Relaxed structures: amorphous SiO2/HfO2 with an oxide layer of 50% Mo and 50% Pa

Each slab has the added oxide between SiO2 below and HfO2 above. Learned potentials melted, quenched and relaxed it. DFT then relaxed only its middle, for up to 12 steps.

A slab (Hf24Mo4O118Pa4Si24), relaxed in r2SCAN:
174
Lattice="10.5 0 0 0 10.5 0 0 0 31" pbc="T T F"
O 4.485 0.013 5.119
O 4.401 7.62 5.181
O 4.502 2.638 5.665
Si 3.951 9.093 5.718
O 2.312 8.982 5.759
O 3.802 5.15 5.861
Si 5.057 1.201 6.116
O 6.688 1.162 6.281
O 2.048 3.235 6.493
Si 3.596 3.694 6.509
Si 4.222 6.594 6.462
O 0.42 6.954 6.895
Si 1.615 8.083 6.968
O 10.227 4.294 7.118
O 8.996 0.065 7.168
O 5.656 6.439 7.204
O 4.698 9.013 7.181
O 8.428 6.353 7.394
O 2.917 7.122 7.377
Si 7.608 0.792 7.597
O 4.47 0.941 7.633
Si 0.862 3.185 7.593
Si 9.959 5.845 7.635
O 0.477 1.61 7.776
O 0.916 9.347 7.769
Si 10.395 0.1 8.03
O 4.059 3.789 8.057
Si 6.963 6.134 8.097
Si 5.059 10.08 8.329
O 6.933 4.547 8.387
O 8.03 2.126 8.468
O 6.671 10.283 8.496
O 1.39 3.783 9.02
Si 5.352 4.043 9.067
O 10.184 5.748 9.264
O 6.912 7.083 9.458
O 4.102 9.699 9.554
O 10.185 10.412 9.588
O 5.395 2.555 9.826
Si 8.463 2.441 10.031
Si 0.387 4.485 10.042
O 2.675 1.567 10.053
O 4.765 5.059 10.197
O 9.872 3.217 10.27
Si 7.021 7.992 10.81
O 8.38 8.883 10.78
O 8.374 1.045 10.865
O 7.558 3.495 10.905
Si 9.284 10.201 10.877
Mo 4.029 1.918 10.962
Si 4.125 9.221 11.132
O 5.792 8.947 11.176
O 1.307 5.007 11.25
O 3.811 7.528 11.299
O 2.506 9.499 11.697
O 4.493 0.396 11.802
Pa 3.325 5.598 11.783
O 3.528 3.23 12.059
O 10.342 10.083 12.1
O 7.164 7.062 12.166
Si 7.869 3.666 12.471
Si 1.346 9.985 12.673
O 8.999 4.744 13.003
O 8.493 2.299 13.133
O 6.428 3.951 13.099
O 1.737 1.053 13.163
O 1.981 6.689 13.279
O 4.28 5.226 13.719
Si 7.169 7.41 13.733
O 1.255 9.164 14.079
O 0.718 3.719 14.181
O 6.338 8.729 14.222
Si 5.715 4.799 14.277
O 8.654 7.675 14.33
O 6.327 1.253 14.384
Si 9.737 4.399 14.414
O 3.902 8.153 14.426
O 6.611 6.12 14.54
Mo 1.714 2.197 14.575
Mo 2.301 7.711 14.716
Mo 7.949 1.602 14.809
O 8.947 0.166 14.976
O 3.324 2.429 15.229
O 9.94 5.695 15.349
O 8.777 3.472 15.373
O 5.905 3.889 15.638
Si 9.189 7.088 15.729
Si 5.831 9.085 15.707
O 0.831 1.44 15.778
O 2.089 6.309 15.902
O 4.848 10.344 16.047
O 10.177 8.087 16.491
O 7.551 1.657 16.627
O 2.285 8.707 16.63
O 5.156 7.966 16.714
O 7.19 9.271 16.664
Pa 5.134 2.189 16.8
O 7.992 6.694 16.788
Pa 9.034 10.066 17.309
Pa 7.845 4.583 17.461
Hf 1.382 6.935 17.696
Hf 3.836 9.392 17.687
O 4.141 3.585 17.829
O 5.884 5.604 17.769
O 0.212 0.028 18.174
O 10.125 5.735 18.247
O 4.339 1.002 18.29
Hf 6.473 7.556 18.316
O 6.714 3.165 18.453
O 9.293 3.352 18.466
O 2.056 5.147 18.627
O 3.208 7.393 18.682
O 1.77 2.247 18.824
Hf 4.069 5.363 18.845
O 8.225 0.488 19.033
O 0.371 8.026 19.109
O 8.196 8.398 19.103
O 5.391 9.097 19.153
Hf 0.654 3.8 19.396
O 2.792 9.969 19.351
O 7.739 5.752 19.576
Hf 8.055 2.367 19.913
O 5.325 6.787 19.886
Hf 9.504 6.768 19.91
Hf 3.141 1.502 19.999
Hf 0.867 9.782 19.979
O 4.407 4.629 20.705
Hf 3.842 8.34 20.691
O 9.907 2.389 20.779
O 0.053 5.21 20.811
Hf 7.639 9.732 20.783
O 6.818 1.095 20.886
O 1.95 3.265 21.109
Hf 6.298 5.397 21.086
O 9.652 9.775 21.148
O 7.056 3.562 21.239
O 1.762 8.405 21.223
O 1.76 0.638 21.341
O 4.387 2.103 21.54
O 7.268 7.981 21.659
O 4.208 9.973 21.72
O 9.754 7.219 21.968
O 4.162 7.216 22.28
Hf 0.645 2.081 22.377
Hf 3.446 3.739 22.518
Hf 6.149 1.929 22.675
Hf 0.39 5.588 22.82
O 6.851 5.74 22.91
Hf 0.271 8.941 22.879
O 6.943 10.474 22.947
O 2.398 5.345 23.092
Hf 3.301 0.254 23.327
O 10.491 3.679 23.373
Hf 8.164 7.297 23.408
O 10.45 0.51 23.47
O 2.549 2.182 23.499
O 5.183 3.806 23.601
O 2.016 9.309 23.631
O 7.971 2.385 23.665
O 0.929 7.22 23.878
Hf 3.021 7.378 23.882
O 9.106 8.976 24.026
O 9.227 5.719 24.115
O 5.018 0.996 24.151
Hf 8.739 0.635 24.585
Hf 5.825 5.519 24.624
O 4.138 9.11 24.583
Hf 6.057 9.561 24.564
O 6.623 7.59 24.735
Hf 8.864 3.762 24.799
O 4.071 6.25 25.126
O 7.209 4.52 25.598
O 9.462 2.106 25.704
O 7.297 10.443 25.755

A slab (Hf24Mo4O118Pa4Si24), relaxed in r2SCAN:
174
Lattice="10.5 0 0 0 10.5 0 0 0 30" pbc="T T F"
O 0.985 2.749 5.081
O 1.237 5.369 5.207
O 4.037 5.784 5.279
O 2.299 7.861 5.433
O 2.121 0.061 5.455
O 10.129 0.573 5.456
O 9.185 4.072 5.663
Si 1.067 1.28 5.79
O 7.373 2.01 5.843
Si 0.334 4.105 5.778
O 6.572 4.59 5.766
Si 2.515 6.272 5.755
O 6.233 7.219 5.827
O 8.583 8.67 5.76
Si 5.492 5.781 6.093
Si 7.741 3.559 6.294
Si 1.964 9.177 6.33
O 6.373 9.893 6.3
Si 9.562 9.841 6.368
Si 7.108 8.425 6.459
Si 7.122 0.737 6.858
O 0.416 9.106 6.88
O 8.574 0.166 7.385
O 1.441 1.63 7.359
O 0.587 4.054 7.379
O 2.531 6.176 7.373
O 5.068 5.57 7.653
O 2.905 9.26 7.656
O 3.155 3.699 7.923
O 7.752 3.458 7.95
O 7.347 8.009 8.019
O 6.284 1.317 8.114
Si 1.657 3.068 8.095
Si 3.575 5.255 8.207
O 7.168 5.652 9.173
O 9.481 6.976 9.209
Si 7.868 7.097 9.221
Si 2.594 9.027 9.226
Si 7.509 4.102 9.431
O 1.353 8.018 9.464
O 1.147 3.034 9.614
Si 6.465 1.459 9.734
O 3.512 5.591 9.77
O 3.875 8.245 9.864
O 6.386 3.083 10.009
O 2.283 10.429 9.976
Si 10.457 7.779 10.227
O 7.813 0.831 10.409
O 5.176 0.783 10.469
O 8.64 4.201 10.62
O 7.477 7.847 10.581
O 9.78 9.181 10.639
Si 3.873 6.857 10.71
Si 1.24 3.13 11.214
O 5.307 6.637 11.386
Si 2.22 0.482 11.511
O 2.409 2.098 11.603
O 0.207 6.865 11.561
O 1.554 4.609 11.725
Si 6.423 7.724 11.773
Si 5.018 0.077 11.922
O 10.279 2.706 11.87
O 2.796 6.924 11.903
O 5.785 9.184 11.932
Pa 9.152 0.101 12.029
Si 8.956 3.672 12.13
O 0.796 0.22 12.188
Si 1.454 6.118 12.243
O 3.469 10.32 12.284
O 7.789 2.573 12.536
O 5.31 3.975 12.559
O 5.589 1.121 13.038
O 7.216 7.289 13.104
O 9.106 4.684 13.36
Mo 6.142 2.848 13.459
O 7.802 10.192 13.454
O 9.959 8.991 13.587
O 1.387 6.107 13.889
O 1.723 3.192 14.288
O 5.294 8.814 14.616
O 2.467 8.614 14.678
O 9.615 2.127 14.791
O 6.995 3.751 14.764
Pa 7.415 8.448 14.846
O 4.751 2.577 15.003
Hf 8.536 5.067 15.35
O 9.257 7.023 15.316
Pa 0.416 8.628 15.27
O 1.336 0.536 15.376
Mo 0.715 2.296 15.362
Si 3.921 8.556 15.441
Mo 1.669 5.375 15.596
O 6.854 6.264 15.793
O 0.167 4.402 15.876
O 4.027 7.04 16.017
O 9.089 9.698 16.1
O 6.795 1.221 16.283
O 3.082 4.667 16.294
Mo 5.421 2.316 16.62
O 1.267 6.756 16.552
O 3.795 9.64 16.647
O 6.818 8.915 16.879
Hf 5.325 5.94 16.962
O 8.396 4.073 17.089
Hf 2.338 0.311 17.188
O 1.202 2.338 17.212
O 4.067 1.597 17.437
O 5.641 3.952 17.376
O 1.038 9.28 17.47
Pa 7.928 10.328 17.803
O 5.669 6.847 18.627
O 6.594 1.728 18.793
Hf 8.137 3.252 18.818
O 9.418 1.51 18.86
O 9.626 6.787 18.882
O 2.189 0.911 19.093
O 2.318 7.255 19.092
Hf 0.536 8.123 19.173
O 9.287 9.461 19.244
Hf 1.046 2.795 19.268
O 9.988 3.993 19.613
O 6.717 9.613 19.577
O 2.324 4.173 19.73
O 7.555 4.632 20.018
Hf 5.858 7.817 20.285
Hf 5.94 0.739 20.507
Hf 9.115 5.777 20.465
Hf 2.5 5.972 20.531
O 4.46 9.521 20.526
Hf 9.694 0.399 20.609
O 0.908 9.558 20.652
Hf 2.766 10.493 20.756
O 0.696 1.738 21.024
O 0.646 6.722 21.031
O 7.649 7.177 21.048
O 7.823 1.355 21.082
O 4.155 1.554 21.056
O 4.235 6.863 21.091
O 2.457 0.422 22.712
O 5.966 0.426 22.71
O 9.467 0.425 22.706
O 2.455 5.674 22.714
O 5.964 5.679 22.71
O 9.462 5.679 22.716
O 2.46 2.947 22.912
O 5.962 2.95 22.902
O 9.461 2.953 22.904
O 2.47 8.2 22.909
O 5.969 8.203 22.9
O 9.472 8.2 22.908
Hf 0.709 1.832 23.195
Hf 4.212 1.835 23.197
Hf 7.714 1.835 23.191
Hf 0.719 7.083 23.202
Hf 4.219 7.086 23.195
Hf 7.718 7.086 23.196
Hf 2.461 4.418 24.297
Hf 5.964 4.42 24.291
Hf 9.461 4.419 24.297
Hf 2.47 9.668 24.297
Hf 5.971 9.668 24.292
Hf 9.472 9.671 24.293
O 0.713 0.457 24.667
O 4.215 0.459 24.665
O 7.723 0.459 24.661
O 0.707 3.266 24.724
O 4.215 3.27 24.722
O 7.71 3.269 24.72
O 0.713 5.707 24.674
O 4.211 5.71 24.663
O 7.71 5.711 24.669
O 0.723 8.515 24.729
O 4.225 8.518 24.724
O 7.718 8.519 24.722

A slab (Hf24Mo4O118Pa4Si24), relaxed in r2SCAN:
174
Lattice="10.5 0 0 0 10.5 0 0 0 30" pbc="T T F"
O 3.092 10.142 5.037
O 5.09 1.649 5.055
O 2.459 2.173 5.071
O 7.808 2.2 5.32
O 2.63 7.328 5.345
Si 3.602 1.123 5.54
O 10.441 2.784 5.635
O 6.095 4.151 5.582
O 2.141 4.635 5.728
O 9.418 0.23 5.798
Si 6.279 2.517 5.772
O 0.182 6.115 5.79
Si 3.26 8.761 5.888
Si 1.507 3.139 5.967
Si 9.194 1.832 6.096
Si 1.749 6.162 6.12
O 4.846 8.746 6.111
O 8.343 5.433 6.227
O 9.32 8.074 6.355
O 6.265 6.781 6.527
Si 6.777 5.261 6.572
O 7.219 9.412 6.65
Si 9.443 6.507 6.726
Si 8.832 9.543 6.751
Si 6.088 8.315 7.017
O 3.617 1.126 7.171
O 6.202 2.205 7.371
O 2.619 8.9 7.365
O 1.699 2.822 7.562
O 8.988 1.961 7.721
O 1.749 6.509 7.728
O 6.53 4.688 8.072
Si 3.077 2.262 8.198
O 9.324 9.931 8.249
O 4.138 3.494 8.298
Si 5.746 3.326 8.449
O 9.465 6.393 8.358
Si 2.61 7.685 8.44
O 5.972 8.357 8.65
O 3.969 6.852 8.754
Si 9.21 0.89 8.945
O 2.911 1.704 9.673
Si 5.153 7.439 9.688
O 0.026 1.099 9.877
O 1.934 7.974 9.882
O 7.94 0.917 9.953
O 6.1 2.989 9.97
Si 9.424 6.354 9.964
O 5.873 6.144 10.287
O 0.386 5.866 10.51
O 8.331 5.296 10.566
O 9.092 7.805 10.64
O 4.752 8.431 10.883
O 3.101 5.638 11.232
Si 3.066 1.671 11.273
Si 6.968 5.697 11.366
Mo 1.819 6.692 11.376
Si 0.248 0.994 11.5
Si 5.798 2.937 11.54
O 3.626 0.202 11.563
Si 7.895 0.791 11.574
O 4.206 2.725 11.814
O 1.565 1.907 11.864
O 7.705 9.71 11.939
Si 3.924 9.211 12.019
O 9.294 1.427 12.143
O 6.663 1.7 12.141
Si 8.35 8.216 12.057
O 0.487 10.01 12.084
O 6.339 4.388 12.195
O 7.287 6.988 12.293
O 2.568 8.335 12.263
O 1.224 6.495 13.089
O 9.371 8.208 13.3
O 4.67 9.272 13.442
Pa 0.815 8.819 13.852
O 5.156 6.821 14.05
O 2.203 0.014 14.228
Si 4.501 8.183 14.638
O 3.635 4.754 14.934
O 2.925 7.818 14.973
Pa 5.692 5.114 15.068
O 7.632 5.986 15.191
Hf 2.028 5.859 15.421
O 0.393 4.665 15.594
O 0.407 7.29 15.644
O 0.279 9.86 15.671
O 5.367 8.666 15.907
Mo 2.118 0.398 16.01
O 7.046 3.658 16.101
O 1.646 1.996 16.287
O 3.843 0.337 16.453
Pa 9.161 5.348 16.452
O 6.522 0.844 17.023
O 5.267 5.873 16.995
O 2.35 6.045 17.33
Hf 0.153 8.47 17.28
O 1.799 9.782 17.542
Hf 5.339 9.803 17.481
O 9.327 6.957 17.696
O 9.725 1.855 17.918
Pa 6.699 2.688 17.927
O 4.64 2.941 17.856
O 9.058 9.674 17.993
O 8.643 4.237 18.312
Hf 3.977 6.252 18.404
O 4.01 8.312 18.459
O 1.31 3.502 18.858
O 6.625 8.953 19.011
O 4.25 0.567 19.121
O 1.151 8.084 19.074
Mo 0.147 2.071 19.324
Hf 3.268 2.563 19.299
O 6.385 4.549 19.275
O 1.71 1.056 19.367
O 7.099 1.022 19.549
Hf 2.729 9.586 19.49
Mo 8.383 9.941 19.609
O 3.458 4.607 19.71
O 9.633 0.601 20.21
Hf 8.339 4.699 20.289
O 4.778 6.529 20.385
O 9.082 8.504 20.406
O 9.938 3.25 20.56
O 10.056 5.849 20.558
O 4.748 2.569 20.735
Hf 1.249 4.575 20.744
Hf 5.987 8.024 20.795
Hf 5.577 0.696 20.874
Hf 5.351 4.552 20.934
Hf 0.465 7.736 20.895
O 4.55 9.452 20.97
O 1.787 9.395 21.201
O 2.151 2.899 21.275
O 7.267 3.296 21.281
O 7.196 6.216 21.255
O 1.967 6.369 21.302
O 7.15 9.813 21.341
O 5.998 1.048 22.939
O 0.749 1.053 22.928
O 0.744 4.548 22.928
O 5.994 4.543 22.942
O 5.995 8.039 22.941
O 0.746 8.05 22.93
O 3.278 1.047 23.123
O 8.526 1.046 23.133
O 8.521 4.543 23.141
O 3.274 4.552 23.126
O 3.275 8.05 23.125
O 8.524 8.045 23.136
Hf 2.16 2.799 23.407
Hf 7.409 2.793 23.428
Hf 2.159 6.3 23.409
Hf 7.409 6.294 23.428
Hf 2.161 9.8 23.41
Hf 7.413 9.795 23.423
Hf 4.744 1.046 24.52
Hf 10.001 1.046 24.518
Hf 4.742 4.547 24.522
Hf 10.001 4.544 24.52
Hf 4.743 8.046 24.522
Hf 9.999 8.046 24.52
O 0.797 2.799 24.885
O 3.597 2.798 24.936
O 6.039 2.793 24.9
O 0.795 6.297 24.886
O 3.597 6.3 24.941
O 6.04 6.291 24.9
O 8.855 6.297 24.95
O 0.795 9.801 24.884
O 3.596 9.798 24.944
O 6.039 9.795 24.891
O 8.853 9.797 24.95
O 8.854 2.793 24.953

A slab (Hf24Mo4O118Pa4Si24), relaxed in r2SCAN:
174
Lattice="10.5 0 0 0 10.5 0 0 0 30" pbc="T T F"
O 4.387 8.602 5.07
O 2.157 7.042 5.21
O 7.006 9.18 5.235
O 1.742 9.541 5.288
O 4.971 0.527 5.48
O 9.665 8.575 5.497
Si 2.89 8.423 5.645
Si 5.517 9.542 5.786
O 5.868 2.868 5.924
O 2.182 4.626 5.949
O 10.315 5.756 5.889
O 10.125 0.453 6.017
O 7.888 6.806 5.993
O 8.047 4.34 6.094
Si 8.16 8.385 6.068
Si 0.329 9.527 6.107
O 3.144 2.26 6.232
Si 1.388 6 6.187
Si 4.702 1.822 6.391
O 0.4 2.81 6.408
Si 8.85 5.644 6.558
Si 1.938 3.24 6.712
Si 7.188 3.207 6.816
Si 9.874 1.693 6.989
O 8.286 2.009 6.971
O 3.113 8.473 7.262
O 5.635 9.435 7.4
O 0.643 9.047 7.645
O 1.496 6.551 7.718
O 8.072 8.752 7.663
O 4.987 1.571 7.984
O 8.966 5.626 8.181
Si 1.843 8.073 8.186
O 1.97 3.516 8.297
O 6.578 3.609 8.286
O 10.328 1.296 8.474
Si 6.776 9.222 8.527
Si 5.413 2.774 9.024
O 4.304 3.897 9.322
O 6.176 8.018 9.392
O 7.146 10.464 9.427
Si 2.778 3.477 9.693
Si 9.004 6.14 9.736
O 2.258 8.149 9.73
O 9.538 7.676 10.02
Si 9.979 1.318 10.055
O 5.869 2.017 10.423
O 7.525 6.044 10.394
O 3.053 2.074 10.472
O 9.916 5.093 10.542
O 10.255 10.293 10.489
O 8.49 1.704 10.626
O 0.32 2.549 10.648
O 1.963 4.51 10.636
Si 6.269 7.023 10.644
Si 7.081 0.954 10.68
O 4.905 6.171 10.824
Si 9.952 8.829 11.121
Si 0.483 4.081 11.163
Si 2.367 8.493 11.326
O 3.129 9.905 11.533
O 0.832 8.414 11.828
O 6.402 7.984 11.946
O 6.664 0.136 12.036
O 3.188 7.429 12.24
O 8.77 9.028 12.21
Pa 3.865 1.26 12.276
Si 4.139 6.135 12.265
Si 7.223 9.165 12.673
O 1.786 1.765 12.835
O 0.336 4.075 12.779
O 3.275 4.867 12.884
O 4.936 2.943 13.14
O 5.376 5.785 13.335
Si 4.597 4.385 13.802
Mo 0.943 2.801 14.041
O 3.879 0.546 14.193
O 6.988 9.089 14.254
O 1.026 8.187 14.432
O 10.24 1.74 14.556
O 2.467 2.822 15.073
O 4.53 4.427 15.411
O 0.197 4.206 15.476
O 2.508 6.115 15.64
O 6.621 2.211 15.723
Mo 2.066 7.827 15.707
O 3.567 8.82 15.741
Pa 3.362 0.593 16.277
O 1.383 10.326 16.29
Pa 6.611 8.738 16.405
O 8.394 0.053 16.489
O 5.429 10.398 16.694
Pa 3.067 4.243 16.914
Mo 7.575 1.633 16.975
O 4.273 2.361 17.098
O 8.935 2.739 17.063
Mo 10.216 4.311 17.194
O 1.05 7.933 17.246
O 8.608 8.166 17.157
O 1.545 2.77 17.302
O 8.927 5.411 17.296
O 5.516 7.29 17.267
Hf 10.227 9.722 17.258
O 1.104 5.343 17.82
O 10.449 0.642 18.633
O 6.728 1.276 18.564
O 3.095 0.722 18.729
O 6.015 3.759 18.806
O 3.381 5.953 18.774
O 6.705 8.888 18.905
O 10.32 3.434 19.01
O 3.134 3.337 19.142
Hf 8.443 7.535 19.127
O 3.204 8.449 19.092
O 10.241 8.736 19.073
Hf 1.395 2.051 19.242
Hf 4.877 2.144 19.155
Hf 1.466 7.223 19.296
Hf 4.996 7.272 19.312
O 6.964 6.296 19.54
O 9.909 6.316 19.702
O 4.994 0.59 20.512
Hf 6.567 4.568 20.496
Hf 3.205 9.909 20.483
Hf 10.277 4.598 20.628
Hf 3.26 4.727 20.594
Hf 6.777 10.068 20.572
Hf 10.178 10.091 20.598
O 8.465 0.584 20.686
O 1.588 5.813 20.73
O 1.469 0.596 20.753
O 4.9 5.861 20.822
O 1.403 3.272 21.018
O 4.916 3.251 21.03
O 8.414 3.826 20.988
O 1.453 8.527 20.972
O 8.407 8.527 20.959
O 4.982 8.584 20.974
O 3.187 4.477 22.677
O 6.689 4.474 22.676
O 10.187 4.477 22.675
O 3.194 9.723 22.672
O 6.689 9.726 22.674
O 10.195 9.728 22.671
O 3.19 1.949 22.862
O 6.686 1.948 22.867
O 10.188 1.951 22.869
O 3.188 7.198 22.872
O 6.692 7.196 22.864
O 10.184 7.2 22.87
Hf 1.439 3.067 23.155
Hf 4.937 3.068 23.157
Hf 8.436 3.066 23.157
Hf 1.437 8.314 23.155
Hf 4.941 8.314 23.156
Hf 8.438 8.316 23.155
Hf 3.191 0.478 24.253
Hf 6.687 0.481 24.258
Hf 10.19 0.479 24.255
Hf 3.185 5.728 24.262
Hf 6.688 5.73 24.259
Hf 10.183 5.729 24.261
O 1.435 4.433 24.631
O 4.935 4.436 24.632
O 8.436 4.436 24.631
O 1.442 9.683 24.626
O 4.942 9.686 24.628
O 8.442 9.689 24.623
O 1.442 1.625 24.679
O 4.936 1.629 24.685
O 8.436 1.629 24.684
O 1.432 6.875 24.685
O 4.941 6.877 24.683
O 8.434 6.881 24.69

A slab (Hf24Mo4O118Pa4Si24), relaxed in r2SCAN:
174
Lattice="10.5 0 0 0 10.5 0 0 0 30" pbc="T T F"
O 2.104 0.169 5.241
O 1.002 2.716 5.179
O 2.278 7.878 5.2
O 9.487 4.816 5.296
O 1.642 5.239 5.307
O 3.65 2.209 5.444
O 10.461 9.365 5.503
Si 0.465 4.179 5.721
Si 2.14 1.703 5.793
Si 1.547 9.244 5.782
O 7.857 9.764 5.849
O 6.905 5.936 5.944
O 4.192 6.049 5.886
Si 2.596 6.413 5.905
O 9.032 7.354 5.886
O 5.622 3.816 6.043
O 6.033 1.217 6.215
Si 8.516 5.862 6.157
Si 9.152 8.893 6.315
Si 4.952 2.414 6.391
Si 5.515 5.344 6.558
Si 6.982 0.121 6.918
O 0.287 3.91 7.311
O 2.01 1.713 7.429
O 1.738 9.137 7.386
O 2.138 6.531 7.46
O 8.753 5.523 7.721
O 6.092 9.52 7.748
O 8.085 0.843 7.901
O 4.447 2.524 7.942
O 9.304 9.105 7.95
O 5.449 5.414 8.194
O 3.814 0.083 8.309
Si 2.284 7.912 8.283
Si 9.769 4.477 8.411
Si 3.244 1.565 8.472
O 3.886 8.082 8.531
Si 4.805 9.402 8.719
Si 8.802 10.241 9.029
O 8.887 3.271 9.124
O 1.477 7.941 9.647
O 10.482 5.232 9.666
Si 5.739 5.353 9.749
O 2.772 2.168 9.858
O 10.017 0.344 9.992
O 7.219 4.891 10.181
O 7.823 9.508 10.163
O 5.256 9.661 10.22
O 5.38 6.833 10.27
Si 7.837 3.397 10.365
O 6.621 2.295 10.496
O 4.761 4.282 10.463
O 2.396 5.256 10.585
Si 0.835 5.336 11.03
Si 1.672 8.026 11.244
Si 6.536 9.503 11.193
Si 0.265 0.272 11.472
Si 2.924 2.01 11.45
Si 3.626 4.754 11.497
O 3.267 8.136 11.579
O 4.345 1.278 11.703
Si 4.713 7.362 11.655
O 1.505 1.307 11.768
O 8.565 3.219 11.797
O 0.8 6.775 11.811
O 0.91 9.332 11.763
Si 5.918 1.693 11.857
O 0.476 4.222 12.133
O 6.685 0.298 12.151
O 5.976 8.286 12.171
O 3.113 3.419 12.26
O 4.26 5.968 12.386
O 9.771 0.617 12.708
O 6.04 2.707 13.143
Pa 9.816 3.025 13.451
O 9.446 7.955 13.973
O 0.928 2.145 14.408
O 9.175 5.066 14.354
O 4.447 4.735 14.539
O 7.268 9.432 14.632
O 8.71 1.68 14.745
O 3.737 1.982 14.72
Mo 5.044 3.165 14.692
Mo 10 6.558 14.914
Pa 9.431 10.273 14.874
O 1.214 6.002 14.991
O 0.852 8.763 15.377
O 3.299 7.494 15.924
O 2.894 10.399 16.139
O 6.031 3.168 16.177
Pa 1.963 1.965 16.299
Mo 6.736 9.176 16.32
O 0.189 0.571 16.496
Mo 2.228 8.759 16.497
O 0.837 3.761 16.633
O 9.529 6.873 16.566
O 6.062 7.555 16.585
O 3.397 3.696 16.704
Hf 2.234 5.428 16.743
O 5.555 10.418 16.66
O 8.446 9.805 16.753
O 1.494 7.251 17.548
O 3.822 5.674 18.198
O 3.85 1.681 18.324
Pa 5.1 3.569 18.282
O 1.61 9.557 18.257
O 6.367 5.356 18.445
O 4.033 8.844 18.405
O 6.386 1.802 18.521
O 1.256 1.899 18.483
O 9.203 1.908 18.462
O 9.19 5.187 18.495
O 6.641 8.951 18.527
O 1.278 5.149 18.596
Hf 10.349 0.168 18.669
Hf 10.293 6.887 18.716
Hf 5.248 7.178 18.689
O 9.593 8.764 18.726
Hf 5.162 0.093 18.818
Hf 10.361 3.54 18.852
Hf 2.55 1.836 20.041
Hf 7.777 1.856 20.009
O 3.647 3.664 19.972
Hf 7.738 5.265 20.004
Hf 2.565 8.902 19.964
Hf 2.626 5.47 20.067
Hf 7.958 8.822 20.071
O 8.901 0.133 20.202
O 3.738 7.152 20.232
O 3.687 0.094 20.289
O 8.907 3.567 20.345
O 8.887 6.974 20.268
O 1.104 0.142 20.432
O 6.355 3.605 20.386
O 1.155 7.143 20.35
O 6.381 7.121 20.397
O 6.376 0.098 20.477
O 1.123 3.51 20.501
O 2.264 1.856 22.119
O 7.511 1.852 22.107
O 2.267 5.354 22.126
O 7.514 5.359 22.11
O 2.264 8.849 22.119
O 7.512 8.851 22.114
O 4.984 1.845 22.307
O 10.239 1.855 22.309
O 4.989 5.347 22.316
O 10.24 5.351 22.313
O 4.987 8.845 22.313
O 10.239 8.852 22.307
Hf 0.855 0.102 22.599
Hf 6.101 0.097 22.596
Hf 0.857 3.603 22.607
Hf 6.1 3.596 22.591
Hf 0.858 7.102 22.604
Hf 6.106 7.098 22.601
Hf 3.52 1.844 23.704
Hf 8.767 1.851 23.693
Hf 3.523 5.345 23.709
Hf 8.767 5.351 23.696
Hf 3.52 8.843 23.704
Hf 8.77 8.851 23.696
O 2.228 0.101 24.07
O 4.671 0.094 24.129
O 7.476 0.107 24.065
O 9.917 0.101 24.122
O 2.228 3.596 24.082
O 4.671 3.591 24.126
O 7.475 3.604 24.058
O 9.915 3.6 24.128
O 2.228 7.103 24.081
O 4.671 7.093 24.131
O 7.477 7.102 24.075
O 9.917 7.103 24.122
